Relaxed surfaces of Mo2N (I41/amd)

Miller indices refer to the conventional cell with roughly a = 4.2 Å, c = 8.0 Å. A slab's termination, or an adsorbate's site, needn't be the most stable one. Unless it was free, the lattice is the bulk crystal's, which may come from another functional.

A (001) slab (8 Mo and 4 N atoms), relaxed in r2SCAN with the first 6 atoms held:
12
Lattice="4.2556 0 0 0 4.2556 0 0 0 20.7374" pbc="T T F"
Mo 2.128 1.064 9.271
N 2.128 3.192 9.378
Mo 0 3.192 9.486
Mo 0 1.064 11.251
N 2.128 1.064 11.359
Mo 2.128 3.192 11.467
N 0 3.192 7.246
Mo 2.128 3.192 7.452
Mo 0 1.064 7.608
Mo 0 3.192 13.129
Mo 2.128 1.064 13.286
N 0 1.064 13.492

A (001) slab (8 Mo and 4 N atoms), relaxed in r2SCAN with the first 6 atoms held:
12
Lattice="4.2556 0 0 0 4.2556 0 0 0 20.7374" pbc="T T F"
N 0 3.192 5.996
Mo 2.128 3.192 6.202
Mo 0 1.064 6.358
Mo 2.128 1.064 8.021
N 2.128 3.192 8.128
Mo 0 3.192 8.236
N 2.128 1.064 10.153
Mo 0 1.064 10.274
Mo 2.128 3.192 10.413
Mo 0 3.192 12.055
Mo 2.128 1.064 12.153
N 0 1.064 12.446

A (001) slab with CO added as an adsorbate (1 C, 16 Mo, 8 N and 1 O atoms), relaxed in r2SCAN with the first 12 atoms held:
26
Lattice="4.2556 4.2556 0 -4.2556 4.2556 0 0 0 20.7374" pbc="T T F"
N 0 3.192 5.996
N 0 7.447 5.996
Mo -2.128 3.192 6.202
Mo 2.128 3.192 6.202
Mo 0 1.064 6.358
Mo 0 5.32 6.358
Mo -2.128 5.32 8.021
Mo 2.128 5.32 8.021
N -2.128 3.192 8.128
N 2.128 3.192 8.128
Mo 0 3.192 8.236
Mo 0 7.447 8.236
N -2.129 5.303 10.106
N 2.128 5.32 10.164
Mo -0.003 1.084 10.285
Mo 2.119 3.178 10.323
Mo 0.003 5.34 10.27
Mo -2.143 3.201 10.355
Mo 0.053 3.206 12.113
Mo -0.06 7.457 12.114
Mo 2.125 5.137 12.175
Mo -2.137 5.504 12.174
N -0.001 1.076 12.404
N -0.012 5.331 12.382
C 2.12 3.196 13.124
O 2.148 2.49 14.168

A (001) slab with CO added as an adsorbate (1 C, 16 Mo, 8 N and 1 O atoms), relaxed in r2SCAN with the first 12 atoms held:
26
Lattice="4.2556 4.2556 0 -4.2556 4.2556 0 0 0 20.7374" pbc="T T F"
N 0 3.192 5.996
N 0 7.447 5.996
Mo -2.128 3.192 6.202
Mo 2.128 3.192 6.202
Mo 0 1.064 6.358
Mo 0 5.32 6.358
Mo -2.128 5.32 8.021
Mo 2.128 5.32 8.021
N -2.128 3.192 8.128
N 2.128 3.192 8.128
Mo 0 3.192 8.236
Mo 0 7.447 8.236
N -2.126 5.322 10.14
N 2.129 5.317 10.14
Mo 0.002 1.039 10.276
Mo -2.167 3.192 10.319
Mo 2.112 3.192 10.346
Mo 0.002 5.344 10.276
Mo -0.091 3.192 12.147
Mo -2.134 5.169 12.143
Mo 2.122 5.47 12.143
Mo 0.156 7.447 12.171
N 0.009 1.057 12.401
N 0.009 5.326 12.401
C -2.005 3.192 13.172
O -1.321 3.192 14.226

A (001) slab with CO added as an adsorbate (1 C, 16 Mo, 8 N and 1 O atoms), relaxed in r2SCAN with the first 12 atoms held:
26
Lattice="4.2556 4.2556 0 -4.2556 4.2556 0 0 0 20.7374" pbc="T T F"
N 0 3.192 5.996
N 0 7.447 5.996
Mo -2.128 3.192 6.202
Mo 2.128 3.192 6.202
Mo 0 1.064 6.358
Mo 0 5.32 6.358
Mo -2.128 5.32 8.021
Mo 2.128 5.32 8.021
N -2.128 3.192 8.128
N 2.128 3.192 8.128
Mo 0 3.192 8.236
Mo 0 7.447 8.236
N -2.125 5.32 10.146
N 2.13 5.319 10.146
Mo 0.002 1.078 10.26
Mo 0.002 5.306 10.26
Mo -2.061 3.192 10.392
Mo 2.056 3.192 10.392
Mo -0.003 3.192 12.065
Mo -2.127 5.322 12.14
Mo 2.129 5.317 12.14
Mo -0.017 7.447 12.167
N 0.005 1.123 12.401
N 0.005 5.26 12.401
C -0.122 7.448 14.186
O -0.181 7.449 15.334

A (001) slab (16 Mo and 8 N atoms), relaxed in r2SCAN with the first 12 atoms held:
24
Lattice="4.2556 4.2556 0 -4.2556 4.2556 0 0 0 20.7374" pbc="T T F"
N 0 3.192 5.996
N 0 7.447 5.996
Mo -2.128 3.192 6.202
Mo 2.128 3.192 6.202
Mo 0 1.064 6.358
Mo 0 5.32 6.358
Mo -2.128 5.32 8.021
Mo 2.128 5.32 8.021
N -2.128 3.192 8.128
N 2.128 3.192 8.128
Mo 0 3.192 8.236
Mo 0 7.447 8.236
N -2.128 5.32 10.154
N 2.128 5.319 10.153
Mo 0 1.064 10.275
Mo 0 5.32 10.275
Mo -2.128 3.191 10.412
Mo 2.127 3.192 10.409
Mo 0.001 3.192 12.058
Mo -0.001 7.447 12.058
Mo -2.128 5.318 12.153
Mo 2.128 5.32 12.153
N 0 5.32 12.45
N 0 1.064 12.45
